Relaxed surfaces of Ir3Ti2O10 (Cmmm)

Miller indices refer to the conventional cell with roughly a = 32.1 Å, b = 6.4 Å, c = 3.1 Å. A slab's termination, or an adsorbate's site, needn't be the most stable one. Unless it was free, the lattice is the bulk crystal's, which may come from another functional.

A (100) slab (6 Ir, 20 O and 4 Ti atoms), relaxed in RPBE:
30
Lattice="3.1195 0 0 0 6.505 0 0 0 30.2615" pbc="T T F"
O 0 0 7.361
Ti 1.56 0 8.383
O 1.56 2.048 8.454
O 1.56 4.457 8.454
Ti 0 3.252 8.746
O 0 0 9.863
O 0 3.252 10.593
Ir 0 0 11.822
O 1.56 1.26 11.857
Ir 1.56 3.252 11.904
O 1.56 5.244 11.857
O 0 3.252 13.153
O 0 0 13.866
Ir 1.56 0 15.131
O 1.56 1.988 15.131
Ir 0 3.252 15.131
O 1.56 4.517 15.131
O 0 0 16.396
O 0 3.252 17.108
Ir 0 0 18.44
O 1.56 1.26 18.404
Ir 1.56 3.252 18.358
O 1.56 5.244 18.404
O 0 3.252 19.669
O 0 0 20.398
Ti 0 3.252 21.515
O 1.56 2.048 21.808
O 1.56 4.457 21.808
Ti 1.56 0 21.878
O 0 0 22.9

A (100) slab with O added as an adsorbate (12 Ir, 41 O and 8 Ti atoms), relaxed in RPBE with the first 34 atoms held:
61
Lattice="6.239 0 0 0 6.505 0 0 0 30.2615" pbc="T T F"
O 0 0 6.111
O 3.12 0 6.111
Ti 1.56 0 7.133
Ti 4.679 0 7.133
O 1.56 2.048 7.204
O 4.679 2.048 7.204
O 1.56 4.457 7.204
O 4.679 4.457 7.204
Ti 0 3.252 7.496
Ti 3.12 3.252 7.496
O 0 0 8.613
O 3.12 0 8.613
O 0 3.252 9.343
O 3.12 3.252 9.343
Ir 0 0 10.572
Ir 3.12 0 10.572
O 1.56 1.26 10.607
O 4.679 1.26 10.607
O 1.56 5.244 10.607
O 4.679 5.244 10.607
Ir 1.56 3.252 10.654
Ir 4.679 3.252 10.654
O 0 3.252 11.903
O 3.12 3.252 11.903
O 0 0 12.616
O 3.12 0 12.616
Ir 1.56 0 13.881
Ir 4.679 0 13.881
O 1.56 1.988 13.881
O 4.679 1.988 13.881
Ir 0 3.252 13.881
Ir 3.12 3.252 13.881
O 1.56 4.517 13.881
O 4.679 4.517 13.881
O 0.003 6.503 15.14
O 3.116 6.503 15.14
O 0.003 3.253 15.865
O 3.117 3.253 15.865
O 4.679 1.261 17.127
Ir 1.56 3.248 17.129
Ir 4.679 3.253 17.118
O 4.679 5.242 17.138
O 1.56 1.258 17.156
O 1.56 5.243 17.164
Ir 3.123 6.503 17.172
Ir 6.235 6.503 17.172
O 3.129 3.255 18.435
O 6.23 3.255 18.435
O 3.169 0.025 19.126
O 6.19 0.025 19.126
O 1.56 1.936 20.267
Ti 3.155 3.305 20.314
Ti 6.204 3.305 20.314
O 1.56 4.51 20.256
O 4.679 4.463 20.524
Ti 4.679 0.056 20.57
O 4.679 2.061 20.601
Ti 1.56 6.364 20.594
O 1.56 2.543 21.604
O 0.01 6.449 21.61
O 3.109 6.449 21.61

A (100) slab (12 Ir, 40 O and 8 Ti atoms), relaxed in RPBE with the first 34 atoms held:
60
Lattice="6.239 0 0 0 6.505 0 0 0 30.2615" pbc="T T F"
O 0 0 6.111
O 3.12 0 6.111
Ti 1.56 0 7.133
Ti 4.679 0 7.133
O 1.56 2.048 7.204
O 4.679 2.048 7.204
O 1.56 4.457 7.204
O 4.679 4.457 7.204
Ti 0 3.252 7.496
Ti 3.12 3.252 7.496
O 0 0 8.613
O 3.12 0 8.613
O 0 3.252 9.343
O 3.12 3.252 9.343
Ir 0 0 10.572
Ir 3.12 0 10.572
O 1.56 1.26 10.607
O 4.679 1.26 10.607
O 1.56 5.244 10.607
O 4.679 5.244 10.607
Ir 1.56 3.252 10.654
Ir 4.679 3.252 10.654
O 0 3.252 11.903
O 3.12 3.252 11.903
O 0 0 12.616
O 3.12 0 12.616
Ir 1.56 0 13.881
Ir 4.679 0 13.881
O 1.56 1.988 13.881
O 4.679 1.988 13.881
Ir 0 3.252 13.881
Ir 3.12 3.252 13.881
O 1.56 4.517 13.881
O 4.679 4.517 13.881
O 3.118 -0.001 15.145
O 6.238 0 15.145
O 3.121 3.245 15.859
O 0.001 3.26 15.859
Ir 1.562 3.252 17.11
Ir 4.682 3.253 17.11
Ir 3.105 0.001 17.185
O 1.549 1.261 17.151
O 4.672 1.262 17.151
O 1.553 5.243 17.152
O 4.668 5.244 17.152
Ir 6.224 6.504 17.185
O 3.127 3.232 18.42
O 0.007 3.272 18.42
O 6.226 0.003 19.146
O 3.107 6.504 19.146
Ti 3.163 3.122 20.273
Ti 0.043 3.382 20.273
Ti 4.941 0.02 20.647
O 1.666 2.036 20.573
O 4.756 2.055 20.569
O 1.637 4.45 20.568
O 4.785 4.469 20.573
Ti 1.821 6.485 20.646
O 0.145 0.005 21.687
O 3.264 6.499 21.687

A (100) slab with O2H added as an adsorbate (1 H, 12 Ir, 42 O and 8 Ti atoms), relaxed in RPBE with the first 34 atoms held:
63
Lattice="6.239 0 0 0 6.505 0 0 0 30.2615" pbc="T T F"
O 0 0 6.111
O 3.12 0 6.111
Ti 1.56 0 7.133
Ti 4.679 0 7.133
O 1.56 2.048 7.204
O 4.679 2.048 7.204
O 1.56 4.457 7.204
O 4.679 4.457 7.204
Ti 0 3.252 7.496
Ti 3.12 3.252 7.496
O 0 0 8.613
O 3.12 0 8.613
O 0 3.252 9.343
O 3.12 3.252 9.343
Ir 0 0 10.572
Ir 3.12 0 10.572
O 1.56 1.26 10.607
O 4.679 1.26 10.607
O 1.56 5.244 10.607
O 4.679 5.244 10.607
Ir 1.56 3.252 10.654
Ir 4.679 3.252 10.654
O 0 3.252 11.903
O 3.12 3.252 11.903
O 0 0 12.616
O 3.12 0 12.616
Ir 1.56 0 13.881
Ir 4.679 0 13.881
O 1.56 1.988 13.881
O 4.679 1.988 13.881
Ir 0 3.252 13.881
Ir 3.12 3.252 13.881
O 1.56 4.517 13.881
O 4.679 4.517 13.881
O 0 0 15.144
O 3.119 0 15.144
O 0 3.254 15.855
O 3.12 3.25 15.858
O 1.555 1.261 17.137
O 4.683 1.261 17.137
Ir 1.541 3.253 17.115
Ir 4.698 3.253 17.115
O 1.556 5.244 17.136
O 4.682 5.244 17.135
Ir 3.119 0.001 17.174
Ir 6.238 0 17.185
O 3.12 3.246 18.365
O 0.001 3.252 18.382
O 3.12 0.004 19.111
O 6.236 6.498 19.111
Ti 3.119 3.301 20.228
O 1.597 1.992 20.516
O 4.657 1.992 20.518
O 1.632 4.467 20.473
O 4.617 4.467 20.468
Ti 1.604 0.018 20.604
Ti 4.678 0.013 20.601
Ti 6.237 3.209 20.673
O 0.011 6.436 21.632
O 3.132 6.486 21.636
O 0.006 3.374 22.481
H 0.046 5.215 22.925
O 0.067 4.371 23.467
